Relaxed point defects in MgAgGaTe3 (I-42d)

Each is one defect in a periodic cell, named by the atoms that it adds and removes. Nearby atoms may have rearranged, and its site needn't be the most stable one. Unless it was free, the lattice is the bulk crystal's, which may come from another functional.

One Te vacancy (Ag16Ga16Mg16Te47, charge +2), relaxed in r2SCAN:
95
Lattice="-12.8055 0 0 -6.4028 -12.8055 0 3.2014 3.2014 18.5431" pbc="T T T"
Mg -6.372 -6.438 0.011
Te -11.154 -1.658 1.507
Te -8.08 -11.382 1.573
Te -14.483 -11.318 1.632
Te -11.117 -7.898 1.597
Te -14.527 -4.934 1.574
Te -8.08 -4.928 1.614
Te -4.745 -1.489 1.582
Te -4.699 -7.969 1.656
Ag -6.851 -9.264 2.713
Ga -9.212 -0.546 2.724
Ag -12.712 -9.641 3.042
Ag -12.836 -3.295 3.038
Ag -6.398 -3.201 3.012
Ga -9.632 -6.386 3.173
Ga -3.245 -6.357 3.172
Ga -3.219 -0.026 3.151
Te -11.095 -11.209 4.635
Te -14.418 -7.971 4.562
Te -11.18 -4.818 4.642
Te -4.769 -4.795 4.632
Te -1.697 -1.663 4.568
Te -8.11 -7.931 4.703
Te -8.012 -1.636 4.706
Ga -9.625 -9.582 6.116
Ga -9.647 -3.252 6.093
Ga -3.218 -3.217 6.092
Ag -6.432 -6.315 6.233
Ag -6.319 0.038 6.227
Ag -12.813 -6.412 6.26
Ga -15.607 -9.057 6.551
Ag -0.431 -0.332 6.557
Te -14.475 -11.086 7.648
Te -11.09 -1.637 7.614
Te -8.071 -11.024 7.692
Te -11.147 -8.117 7.685
Te -14.477 -4.671 7.657
Te -8.122 -4.673 7.695
Te -4.712 -1.708 7.665
Te -4.748 -7.949 7.764
Mg -9.627 -6.407 9.308
Mg -12.768 -3.159 9.26
Mg -6.418 -3.174 9.294
Mg -9.63 0.034 9.34
Mg -3.192 0.018 9.29
Mg -12.772 -9.619 9.353
Mg -6.364 -9.603 9.359
Mg -3.17 -6.262 9.412
Te -14.297 -7.911 10.899
Te -7.891 -7.908 10.891
Te -11.324 -4.869 10.884
Te -4.947 -4.818 10.948
Te -7.909 -1.494 10.888
Te -1.49 -1.516 10.873
Te -4.89 1.501 10.925
Te 1.501 1.526 10.947
Ag -9.578 -9.607 12.332
Ag -9.613 -3.194 12.31
Ag -3.183 -3.168 12.342
Ag -15.988 -9.582 12.355
Ga -12.804 -6.39 12.465
Ga -6.42 -6.392 12.476
Ga -6.407 -0.008 12.474
Ga -0.024 -0.017 12.473
Te -11.196 -7.941 13.89
Te -4.81 -7.934 13.909
Te -8.018 -4.847 13.904
Te -1.595 -4.849 13.906
Te -11.224 -1.558 13.901
Te -4.808 -1.544 13.922
Te -8 1.535 13.915
Te -1.595 1.535 13.926
Ga -9.608 -6.4 15.336
Ga -3.207 -6.385 15.332
Ga -9.617 -0.017 15.324
Ga -3.201 -0.01 15.355
Ag -12.775 -9.618 15.466
Ag -6.382 -9.619 15.496
Ag -12.8 -3.212 15.507
Ag -6.383 -3.235 15.486
Te -14.506 -7.935 16.866
Te -8.094 -7.909 16.889
Te -11.112 -4.922 16.93
Te -4.679 -4.891 16.934
Te -8.153 -1.584 16.866
Te -1.72 -1.538 16.924
Te -4.693 1.51 16.922
Te 1.717 1.492 16.921
Mg -6.376 -0.139 18.4
Mg -15.975 -9.606 18.456
Mg -9.578 -9.583 18.471
Mg -12.84 -6.44 18.479
Mg -6.393 -6.418 18.513
Mg -9.626 -3.23 18.516
Mg -0.026 -0.001 18.503

One Te vacancy (Ag16Ga16Mg16Te47, charge -2), relaxed in r2SCAN:
95
Lattice="-12.8055 0 0 -6.4028 -12.8055 0 3.2014 3.2014 18.5431" pbc="T T T"
Mg -9.573 -9.639 0.01
Mg -12.779 -6.423 0.016
Mg -12.736 -0.133 0.001
Mg -12.911 -12.722 0.123
Mg -15.917 -9.69 0.077
Mg -6.352 -6.458 0.057
Te -8.04 -11.38 1.603
Te -11.077 -7.915 1.617
Te -14.497 -4.916 1.564
Te -8.055 -4.923 1.602
Te -11.045 -1.535 1.559
Te -4.723 -1.478 1.589
Te -4.645 -7.941 1.664
Te -14.599 -11.368 1.775
Ag -6.737 -9.298 2.789
Ag -12.723 -3.234 2.907
Ag -12.874 -9.571 3.002
Ag -6.372 -3.211 3.074
Ga -9.604 -6.367 3.189
Ga -3.075 -6.429 3.247
Ga -3.229 0.003 3.194
Ga -10.149 0.271 3.707
Te -1.666 -1.677 4.547
Te -11.169 -11.208 4.634
Te -11.115 -4.766 4.643
Te -4.714 -4.837 4.628
Te -8.042 -1.588 4.576
Te -14.421 -7.982 4.687
Te -8.073 -7.914 4.726
Ga -16.465 -9.893 5.56
Ga -9.474 -3.165 6.017
Ga -9.63 -9.607 6.071
Ga -3.192 -3.237 6.079
Ag -12.763 -6.383 6.213
Ag -6.463 -0.043 6.272
Ag -6.307 -6.378 6.367
Ag -0.301 -0.285 6.457
Te -14.56 -11.045 7.528
Te -11.037 -1.657 7.607
Te -8.038 -11.034 7.655
Te -11.121 -8.128 7.681
Te -4.629 -8.096 7.688
Te -14.452 -4.674 7.673
Te -8.087 -4.682 7.696
Te -4.671 -1.698 7.651
Mg -12.89 -9.678 9.179
Mg -12.741 -3.142 9.216
Mg -9.498 0.082 9.206
Mg -6.328 -9.481 9.256
Mg -9.59 -6.416 9.27
Mg -3.227 -6.383 9.268
Mg -6.378 -3.177 9.258
Mg -3.17 0.033 9.252
Te -14.285 -7.924 10.864
Te -7.91 -7.93 10.926
Te -11.306 -4.875 10.867
Te -4.901 -4.839 10.921
Te -7.894 -1.516 10.891
Te -1.472 -1.512 10.868
Te -4.912 1.535 10.865
Te 1.507 1.526 10.853
Ag -15.996 -9.608 12.303
Ag -9.595 -3.217 12.319
Ag -3.162 -3.18 12.345
Ag -9.627 -9.623 12.351
Ga -12.796 -6.413 12.425
Ga -6.393 -6.394 12.449
Ga -6.382 0.001 12.438
Ga 0.027 0.014 12.423
Te -11.205 -7.931 13.921
Te -4.785 -7.933 13.905
Te -7.997 -4.876 13.919
Te -1.573 -4.875 13.909
Te -11.202 -1.542 13.891
Te -4.779 -1.519 13.917
Te -7.987 1.533 13.905
Te -1.588 1.523 13.906
Ga -9.599 -6.406 15.39
Ga -3.164 -6.421 15.375
Ga -9.596 -0.017 15.351
Ga -3.19 0.014 15.397
Ag -12.796 -9.612 15.52
Ag -6.417 -9.572 15.476
Ag -12.788 -3.2 15.5
Ag -6.36 -3.227 15.477
Te -11.099 -4.893 16.946
Te -4.667 -4.899 16.936
Te -8.106 -1.566 16.883
Te -1.705 -1.539 16.943
Te 1.692 1.516 16.874
Te -14.502 -7.933 16.959
Te -8.129 -7.944 16.96
Te -4.675 1.526 16.959
Mg -6.427 -0.029 18.528
Mg 0.006 0.014 18.532

One Te vacancy (Ag16Ga16Mg16Te47, charge +1, atomic moments summing to 0.6 μB), relaxed in r2SCAN:
95
Lattice="-12.8055 0 0 -6.4028 -12.8055 0 3.2014 3.2014 18.5431" pbc="T T T"
Mg -6.39 -6.414 0.027
Te -8.071 -11.393 1.552
Te -4.713 -7.964 1.634
Te -11.102 -7.876 1.592
Te -14.547 -4.94 1.578
Te -8.118 -4.903 1.604
Te -11.169 -1.646 1.579
Te -4.741 -1.45 1.567
Te -14.507 -11.297 1.685
Ga -8.658 -1.075 2.282
Ag -6.859 -9.269 2.695
Ag -12.696 -9.649 2.972
Ag -12.835 -3.319 3.037
Ag -6.591 -2.997 2.99
Ga -9.632 -6.366 3.186
Ga -3.295 -6.344 3.174
Ga -3.208 -0.016 3.15
Te -14.438 -7.979 4.525
Te -11.098 -11.198 4.628
Te -4.834 -4.709 4.555
Te -1.701 -1.67 4.571
Te -8.097 -7.927 4.699
Te -11.173 -4.819 4.675
Te -8.088 -1.55 4.86
Ga -9.616 -9.584 6.1
Ga -9.606 -3.261 6.121
Ga -3.249 -3.214 6.076
Ag -12.833 -6.445 6.238
Ag -6.413 -6.265 6.199
Ag -6.258 0.045 6.277
Ga -15.596 -9.042 6.534
Ag -0.419 -0.351 6.562
Te -14.486 -11.079 7.641
Te -1.69 -4.686 7.633
Te -8.059 -11.025 7.686
Te -11.153 -8.135 7.681
Te -4.75 -7.927 7.735
Te -8.133 -4.723 7.744
Te -11.109 -1.678 7.655
Te -4.686 -1.715 7.713
Mg -12.786 -9.63 9.344
Mg -6.348 -9.593 9.336
Mg -9.643 -6.443 9.333
Mg -12.803 -3.182 9.263
Mg -6.432 -3.186 9.293
Mg -9.65 0.033 9.323
Mg -3.176 0.031 9.302
Mg -3.18 -6.26 9.403
Te -14.299 -7.906 10.892
Te -7.882 -7.93 10.904
Te -11.336 -4.877 10.89
Te -7.91 -1.48 10.88
Te -1.494 -1.516 10.89
Te -4.893 1.508 10.929
Te 1.504 1.538 10.949
Te -4.94 -4.81 10.958
Ag -9.589 -9.601 12.347
Ag -9.613 -3.186 12.291
Ag -15.969 -9.583 12.36
Ag -3.182 -3.163 12.368
Ga -12.81 -6.392 12.472
Ga -6.41 -6.396 12.473
Ga -6.411 -0.001 12.48
Ga -0.023 -0.007 12.474
Te -11.206 -7.938 13.905
Te -4.796 -7.929 13.911
Te -8.021 -4.851 13.88
Te -1.597 -4.855 13.92
Te -11.225 -1.553 13.89
Te -4.808 -1.527 13.933
Te -7.996 1.536 13.935
Te -1.606 1.532 13.93
Ga -9.604 -6.388 15.341
Ga -9.625 -0.024 15.336
Ga -3.196 -6.398 15.361
Ga -3.22 0.015 15.387
Ag -12.767 -9.624 15.51
Ag -6.374 -9.621 15.475
Ag -6.376 -3.256 15.461
Ag -12.808 -3.19 15.503
Te -8.159 -1.614 16.838
Te -14.505 -7.936 16.902
Te -8.079 -7.905 16.864
Te -11.124 -4.911 16.915
Te -4.679 -4.886 16.938
Te -1.725 -1.528 16.93
Te 1.712 1.499 16.913
Te -4.692 1.518 16.975
Mg -6.5 -0.083 18.435
Mg -9.624 -9.472 18.519
Mg -12.781 -6.476 18.52
Mg -6.394 -6.42 18.517
Mg -9.641 -3.229 18.518
Mg -0.025 0.013 18.513
Mg -9.522 3.135 18.494

One Te vacancy (Ag16Ga16Mg16Te47, charge -1, atomic moments summing to 0.6 μB), relaxed in r2SCAN:
95
Lattice="-12.8055 0 0 -6.4028 -12.8055 0 3.2014 3.2014 18.5431" pbc="T T T"
Mg -12.86 -12.76 0.049
Mg -15.938 -9.644 0.025
Mg -6.381 -6.426 0.04
Mg -12.73 -0.074 0.039
Mg -9.653 -3.105 0.104
Te -8.088 -11.36 1.596
Te -11.078 -7.888 1.595
Te -4.671 -7.932 1.649
Te -14.488 -4.906 1.594
Te -8.082 -4.897 1.614
Te -4.726 -1.484 1.591
Te -14.505 -11.301 1.688
Te -11.041 -1.354 1.741
Ag -6.79 -9.264 2.746
Ag -12.724 -3.187 2.921
Ag -12.803 -9.56 3.009
Ag -6.372 -3.207 3.049
Ga -9.623 -6.361 3.186
Ga -3.121 -6.426 3.227
Ga -3.238 0.004 3.194
Ga -9.783 0.439 3.669
Te -11.18 -11.217 4.641
Te -11.151 -4.77 4.635
Te -4.745 -4.846 4.632
Te -1.699 -1.682 4.558
Te -8.05 -1.586 4.598
Te -14.423 -8.008 4.653
Te -8.108 -7.924 4.716
Ga -16.142 -10.013 5.612
Ga -9.527 -3.178 6.031
Ga -9.648 -9.614 6.079
Ga -3.214 -3.251 6.082
Ag -12.78 -6.392 6.227
Ag -6.324 -6.424 6.349
Ag -6.42 -0.074 6.256
Ag -0.386 -0.33 6.521
Te -4.634 -8.252 7.531
Te -14.496 -11.115 7.589
Te -11.075 -1.672 7.614
Te -8.082 -11.045 7.676
Te -11.129 -8.118 7.677
Te -14.483 -4.706 7.663
Te -8.087 -4.694 7.667
Te -4.675 -1.723 7.669
Mg -12.853 -9.648 9.227
Mg -6.328 -9.526 9.239
Mg -3.253 -6.492 9.17
Mg -12.778 -3.175 9.235
Mg -9.543 0.037 9.248
Mg -9.587 -6.414 9.278
Mg -6.389 -3.202 9.268
Mg -3.185 0.009 9.283
Te -14.311 -7.93 10.857
Te -7.887 -7.937 10.904
Te -11.308 -4.878 10.872
Te -4.885 -4.912 10.857
Te -7.893 -1.532 10.897
Te -1.477 -1.526 10.893
Te -4.911 1.527 10.885
Te 1.497 1.518 10.869
Ag -16.004 -9.613 12.313
Ag -9.603 -9.621 12.341
Ag -9.602 -3.216 12.333
Ag -3.206 -3.218 12.312
Ga -12.82 -6.406 12.418
Ga -6.385 -6.398 12.445
Ga -6.396 -0.001 12.449
Ga 0.017 0.009 12.451
Te -11.21 -7.93 13.895
Te -4.789 -7.94 13.908
Te -7.981 -4.861 13.916
Te -1.591 -4.869 13.901
Te -11.192 -1.532 13.911
Te -4.793 -1.54 13.904
Te -7.99 1.543 13.907
Te -1.595 1.525 13.926
Ga -9.598 -6.402 15.355
Ga -3.181 -6.411 15.367
Ga -9.587 0.002 15.369
Ga -3.21 -0.004 15.386
Ag -12.794 -9.596 15.503
Ag -6.393 -9.597 15.492
Ag -12.799 -3.197 15.485
Ag -6.395 -3.183 15.512
Te -14.504 -7.922 16.947
Te -8.123 -7.937 16.923
Te -11.087 -4.874 16.917
Te -4.677 -4.884 16.928
Te -1.707 -1.533 16.937
Te 1.723 1.529 16.922
Te -8.081 -1.484 16.955
Te -4.699 1.522 16.952
Mg -6.391 -6.42 18.522
Mg -9.585 -3.196 18.541
Mg 0.009 0.008 18.531

One Mg vacancy (Ag16Ga16Mg15Te48, charge -2), relaxed in r2SCAN:
95
Lattice="-12.8055 0 0 -6.4028 -12.8055 0 3.2014 3.2014 18.5431" pbc="T T T"
Mg -12.806 -6.409 0.001
Mg -6.406 -6.398 0.001
Mg -6.406 0 -0.001
Mg -9.501 -9.683 0.072
Mg -9.716 -3.125 0.068
Te -7.974 -11.516 1.445
Te -11.241 -1.289 1.44
Te -14.489 -11.305 1.609
Te -11.104 -7.924 1.597
Te -4.735 -7.928 1.599
Te -14.471 -4.879 1.605
Te -8.106 -4.876 1.593
Te -4.722 -1.5 1.607
Ag -6.516 -9.708 2.924
Ag -12.691 -3.095 2.928
Ag -12.806 -9.61 3.046
Ag -6.402 -3.194 3.043
Ga -9.601 -6.401 3.146
Ga -3.2 -6.406 3.115
Ga -9.66 -0.078 3.074
Ga -3.152 0.077 3.077
Te -17.545 -11.204 4.579
Te -11.133 -11.211 4.622
Te -14.476 -7.992 4.619
Te -8.058 -8.024 4.588
Te -11.147 -4.781 4.589
Te -4.729 -4.811 4.612
Te -8.076 -1.591 4.62
Te -1.664 -1.597 4.58
Ga -16.021 -9.625 6.043
Ga -3.18 -3.183 6.039
Ga -9.603 -9.607 6.06
Ga -9.595 -3.202 6.061
Ag -12.797 -6.388 6.189
Ag -6.401 -6.424 6.184
Ag -6.405 0.002 6.209
Ag 0.003 -0.001 6.164
Te -8.081 -11.101 7.644
Te -11.118 -8.104 7.642
Te -4.715 -8.12 7.649
Te -14.489 -4.69 7.645
Te -8.08 -4.708 7.641
Te -11.121 -1.708 7.643
Te -4.717 -1.714 7.643
Te -14.49 -11.093 7.651
Mg -12.804 -9.598 9.271
Mg -6.405 -9.607 9.274
Mg -9.596 -6.41 9.277
Mg -3.197 -6.405 9.268
Mg -12.805 -3.198 9.267
Mg -6.402 -3.204 9.269
Mg -9.608 0.001 9.272
Mg -3.212 0.007 9.263
Te -14.301 -7.925 10.899
Te -7.901 -7.934 10.906
Te -11.31 -4.887 10.888
Te -4.914 -4.894 10.892
Te -7.894 -1.516 10.892
Te -1.502 -1.513 10.883
Te -4.907 1.526 10.899
Te 1.495 1.522 10.899
Ag -9.605 -3.204 12.343
Ag -3.201 -3.209 12.336
Ag -16.008 -9.606 12.382
Ag -9.608 -9.609 12.38
Ga -12.804 -6.402 12.479
Ga -6.383 -6.431 12.493
Ga -6.422 0.021 12.491
Ga -0.009 -0.001 12.476
Te -8.004 -4.879 13.923
Te -1.599 -4.875 13.924
Te -11.206 -1.527 13.919
Te -4.795 -1.529 13.918
Te -11.225 -7.945 13.957
Te -4.803 -7.943 13.965
Te -8.001 1.534 13.963
Te -1.579 1.542 13.961
Ga -9.592 -6.418 15.412
Ga -3.21 0.008 15.413
Ga -3.116 -6.46 15.46
Ag -12.797 -3.206 15.5
Ag -6.391 -3.207 15.511
Ga -9.685 0.049 15.46
Ag -6.301 -9.723 15.618
Ag -12.9 -9.491 15.615
Te -8.07 -7.938 16.934
Te -4.688 -4.886 16.934
Te -8.111 -1.533 16.926
Te -4.735 1.527 16.937
Te -11.12 -4.913 16.954
Te -1.681 -1.501 16.952
Te -14.716 -8.043 17.093
Te 1.911 1.628 17.095
Mg -12.891 -6.51 18.467
Mg 0.083 0.102 18.469

One Ga vacancy (Ag16Ga15Mg16Te48, charge -3), relaxed in r2SCAN:
95
Lattice="-12.8055 0 0 -6.4028 -12.8055 0 3.2014 3.2014 18.5431" pbc="T T T"
Mg -9.614 -3.202 0.026
Te -14.497 -11.309 1.622
Te -8.072 -11.312 1.602
Te -11.123 -7.896 1.612
Te -4.73 -7.898 1.595
Te -14.491 -4.896 1.586
Te -8.069 -4.922 1.622
Te -11.154 -1.483 1.625
Te -4.71 -1.492 1.59
Ag -6.397 -3.181 3.044
Ag -12.795 -9.611 3.052
Ag -6.395 -9.608 3.061
Ga -3.196 -6.397 3.149
Ag -12.822 -3.211 3.067
Ga -9.598 -6.407 3.186
Ga -9.625 0.005 3.188
Ga -3.193 -0.005 3.17
Te -11.117 -11.202 4.635
Te -14.473 -7.999 4.619
Te -8.074 -8.015 4.648
Te -11.13 -4.799 4.644
Te -4.729 -4.797 4.617
Te -8.087 -1.603 4.636
Te -17.544 -11.201 4.665
Te -1.665 -1.595 4.655
Ga -15.992 -9.589 6.123
Ga -9.63 -3.176 6.15
Ga -3.201 -3.215 6.12
Ga -9.573 -9.636 6.154
Ag -12.788 -6.425 6.215
Ag -6.409 -6.385 6.208
Ag -6.396 -0.003 6.194
Ag 0.001 -0.003 6.286
Te -14.458 -11.094 7.642
Te -4.723 -8.082 7.645
Te -14.478 -4.726 7.643
Te -4.741 -1.719 7.644
Te -8.079 -11.105 7.723
Te -11.118 -8.114 7.675
Te -8.087 -4.7 7.67
Te -11.122 -1.705 7.72
Mg -12.805 -9.609 9.317
Mg -9.604 -6.405 9.328
Mg -3.199 -6.402 9.308
Mg -6.404 -3.198 9.315
Mg -6.26 -9.675 9.353
Mg -12.943 -3.13 9.35
Mg -3.137 -0.141 9.37
Mg -9.667 0.14 9.368
Te -7.897 -7.968 10.877
Te -14.294 -7.912 10.921
Te -4.912 -4.894 10.92
Te -11.31 -4.839 10.874
Te -7.911 -1.503 10.871
Te -4.894 1.503 10.871
Te -1.393 -1.421 10.951
Te 1.397 1.418 10.952
Ag -16.063 -9.702 12.18
Ag -3.148 -3.101 12.179
Ag -9.571 -9.668 12.433
Ag -9.639 -3.14 12.433
Ga -6.408 -6.466 12.457
Ga -12.8 -6.338 12.458
Ga -6.405 0.002 12.453
Te -11.254 -1.42 13.807
Te -1.558 1.418 13.816
Te -4.798 -8.005 13.908
Te -11.214 -7.922 13.892
Te -7.992 -4.881 13.893
Te -1.608 -4.801 13.905
Te -4.793 -1.515 13.901
Te -8.014 1.519 13.902
Ga -9.603 -6.403 15.347
Ga -3.199 -6.406 15.289
Ga -9.626 -0.151 15.274
Ga -3.186 0.15 15.284
Ag -6.516 -9.717 15.425
Ag -12.694 -3.092 15.414
Ag -12.807 -9.626 15.462
Ag -6.39 -3.185 15.464
Te -14.52 -7.923 16.906
Te -8.099 -7.918 16.924
Te -11.113 -4.886 16.921
Te -4.686 -4.895 16.91
Te -1.739 -1.493 16.878
Te 1.735 1.484 16.88
Te -8.071 -1.524 16.962
Te -4.74 1.523 16.977
Mg -0.006 0.001 18.447
Mg -9.614 -9.598 18.514
Mg -12.81 -6.413 18.512
Mg -6.399 -6.397 18.518
Mg -9.6 -3.202 18.506
Mg -3.185 -3.175 18.483
Mg 3.177 3.174 18.482

One Ga vacancy (Ag16Ga15Mg16Te48, charge -2, atomic moments summing to 0.6 μB), relaxed in r2SCAN:
95
Lattice="-12.8055 0 0 -6.4028 -12.8055 0 3.2014 3.2014 18.5431" pbc="T T T"
Mg -9.611 -3.2 0.031
Te -14.496 -11.302 1.62
Te -8.074 -11.314 1.601
Te -11.119 -7.906 1.61
Te -4.727 -7.898 1.597
Te -14.491 -4.898 1.589
Te -8.069 -4.92 1.624
Te -11.151 -1.483 1.623
Te -4.712 -1.494 1.596
Ag -12.799 -9.606 3.06
Ag -6.395 -9.609 3.057
Ag -12.82 -3.21 3.065
Ag -6.397 -3.186 3.052
Ga -9.598 -6.41 3.186
Ga -3.195 -6.398 3.156
Ga -9.622 0.007 3.187
Ga -3.194 -0.003 3.173
Te -11.121 -11.2 4.64
Te -14.472 -7.992 4.634
Te -8.067 -8.013 4.647
Te -11.134 -4.802 4.642
Te -4.728 -4.803 4.63
Te -8.085 -1.602 4.638
Te -17.547 -11.201 4.66
Te -1.662 -1.594 4.651
Ga -15.999 -9.592 6.117
Ga -9.581 -9.622 6.143
Ga -9.626 -3.184 6.139
Ga -3.195 -3.21 6.115
Ag -12.797 -6.408 6.228
Ag -6.403 -6.395 6.219
Ag -6.397 -0.002 6.2
Ag -0.001 -0.001 6.277
Te -14.465 -11.094 7.644
Te -4.732 -1.714 7.648
Te -8.083 -11.101 7.708
Te -11.12 -8.106 7.673
Te -4.73 -8.106 7.667
Te -14.466 -4.691 7.671
Te -8.087 -4.703 7.669
Te -11.118 -1.7 7.704
Mg -12.808 -9.604 9.297
Mg -9.604 -6.404 9.323
Mg -3.198 -6.399 9.288
Mg -6.402 -3.198 9.296
Mg -3.159 -0.093 9.338
Mg -9.647 0.103 9.339
Mg -6.291 -9.701 9.357
Mg -12.904 -3.095 9.36
Te -7.885 -7.961 10.886
Te -14.314 -7.929 10.911
Te -4.897 -4.878 10.909
Te -11.324 -4.848 10.886
Te -7.903 -1.514 10.872
Te -4.904 1.516 10.872
Te -1.406 -1.359 10.965
Te 1.398 1.358 10.961
Ag -16.066 -9.713 12.213
Ag -3.149 -3.095 12.218
Ag -9.574 -9.673 12.414
Ag -9.635 -3.139 12.414
Ga -6.406 0.003 12.443
Ga -12.811 -6.364 12.456
Ga -6.401 -6.442 12.454
Te -11.243 -1.414 13.812
Te -1.57 1.41 13.819
Te -4.803 -7.999 13.895
Te -11.209 -7.934 13.889
Te -7.994 -4.873 13.891
Te -1.603 -4.811 13.9
Te -4.793 -1.507 13.9
Te -8.019 1.509 13.899
Ga -9.601 -6.404 15.344
Ga -3.2 -6.41 15.3
Ga -9.611 -0.147 15.298
Ga -3.201 0.138 15.308
Ag -6.489 -9.715 15.423
Ag -12.71 -3.096 15.415
Ag -12.816 -9.622 15.452
Ag -6.385 -3.191 15.46
Te -14.517 -7.924 16.901
Te -8.102 -7.939 16.902
Te -11.108 -4.877 16.903
Te -4.688 -4.897 16.903
Te -1.737 -1.495 16.875
Te 1.733 1.48 16.877
Te -8.064 -1.533 16.958
Te -4.745 1.533 16.966
Mg -9.616 -9.598 18.526
Mg -12.808 -6.405 18.511
Mg -6.4 -6.41 18.515
Mg -9.598 -3.207 18.517
Mg -3.187 -3.181 18.493
Mg -0.007 0 18.464
Mg 3.179 3.176 18.488

One interstitial Te atom (Ag16Ga16Mg16Te49, charge -2), loosely relaxed in r2SCAN:
97
Lattice="-12.8055 0 0 -6.4028 -12.8055 0 3.2014 3.2014 18.5431" pbc="T T T"
Mg -16.014 -9.604 0.03
Mg -9.61 -9.608 0.025
Mg -12.786 -6.366 0.022
Mg -0.027 -0.038 0.022
Te -6.419 -3.194 0.524
Te -14.513 -11.47 1.522
Te -4.704 -7.735 1.523
Te -14.527 -4.803 1.544
Te -11.088 -1.602 1.538
Te -7.801 -11.041 1.642
Te -11.413 -8.168 1.64
Te -8.505 -5.317 1.802
Te -4.32 -1.088 1.798
Ga -3.151 -6.345 3.119
Ag -12.8 -3.206 3.051
Ga -9.662 -0.059 3.115
Ag -12.988 -9.864 3.155
Ag -6.227 -9.34 3.155
Ag -6.413 -3.235 3.229
Ga -9.951 -6.723 3.291
Ga -2.864 0.311 3.281
Te -17.531 -11.195 4.62
Te -14.482 -8.006 4.627
Te -8.127 -1.622 4.638
Te -11.061 -11.167 4.735
Te -8.16 -8.056 4.744
Te -11.298 -4.886 4.726
Te -4.673 -4.787 4.656
Te -1.505 -1.521 4.716
Ga -9.644 -3.283 6.042
Ga -15.999 -9.612 6.074
Ga -3.146 -3.12 6.052
Ga -9.616 -9.612 6.241
Ag -6.399 -6.395 6.172
Ag -6.396 -0.041 6.168
Ag -12.911 -6.474 6.348
Ag 0.095 0.082 6.335
Te -14.46 -11.11 7.618
Te -4.74 -8.126 7.625
Te -8.079 -4.711 7.632
Te -4.707 -1.697 7.65
Te -1.738 -4.665 7.692
Te -11.069 -1.732 7.665
Te -8.093 -11.124 7.769
Te -11.132 -8.09 7.767
Mg -3.239 -6.419 9.248
Mg -12.817 -3.169 9.238
Mg -6.38 -3.226 9.228
Mg -9.567 -0.005 9.241
Mg -12.822 -9.638 9.287
Mg -6.401 -9.582 9.291
Mg -9.595 -6.358 9.3
Mg -3.219 -0.031 9.341
Te -14.325 -7.932 10.843
Te -7.866 -1.536 10.825
Te 1.511 1.51 10.826
Te -7.887 -7.888 10.892
Te -4.927 -4.91 10.879
Te -11.332 -4.84 10.858
Te -1.476 -1.535 10.915
Te -4.931 1.513 10.917
Ag -9.583 -9.602 12.302
Ag -16.105 -9.527 12.287
Ag -9.502 -3.272 12.269
Ag -3.231 -3.217 12.304
Ga -12.82 -6.396 12.393
Ga 0.051 0.003 12.446
Ga -6.409 -6.394 12.496
Ga -6.442 -0.02 12.461
Te -11.188 -7.882 13.826
Te -1.63 -4.917 13.844
Te -11.07 -1.524 13.811
Te -8.133 1.512 13.812
Te -1.548 1.553 13.841
Te -4.843 -1.567 13.858
Te -4.828 -7.922 13.967
Te -7.985 -4.871 13.968
Ag -13.041 -9.421 15.18
Ag -12.568 -3.384 15.194
Ga -3.193 -0.003 15.263
Ga -9.573 -6.462 15.416
Ga -3.235 -6.351 15.424
Ga -9.604 -0.002 15.435
Ag -6.411 -9.633 15.548
Ag -6.392 -3.181 15.562
Te -4.844 1.724 16.442
Te -1.547 -1.719 16.469
Te -14.54 -7.914 16.933
Te -11.072 -4.905 16.936
Te -8.147 -8.013 17.005
Te -4.66 -4.801 17.017
Te -8.034 -1.451 17.001
Te 1.63 1.447 17.001
Mg -3.212 -2.831 18.532
Mg -6.039 0.027 18.516
Mg -0.368 -0.015 18.532
Mg -3.205 2.838 18.523
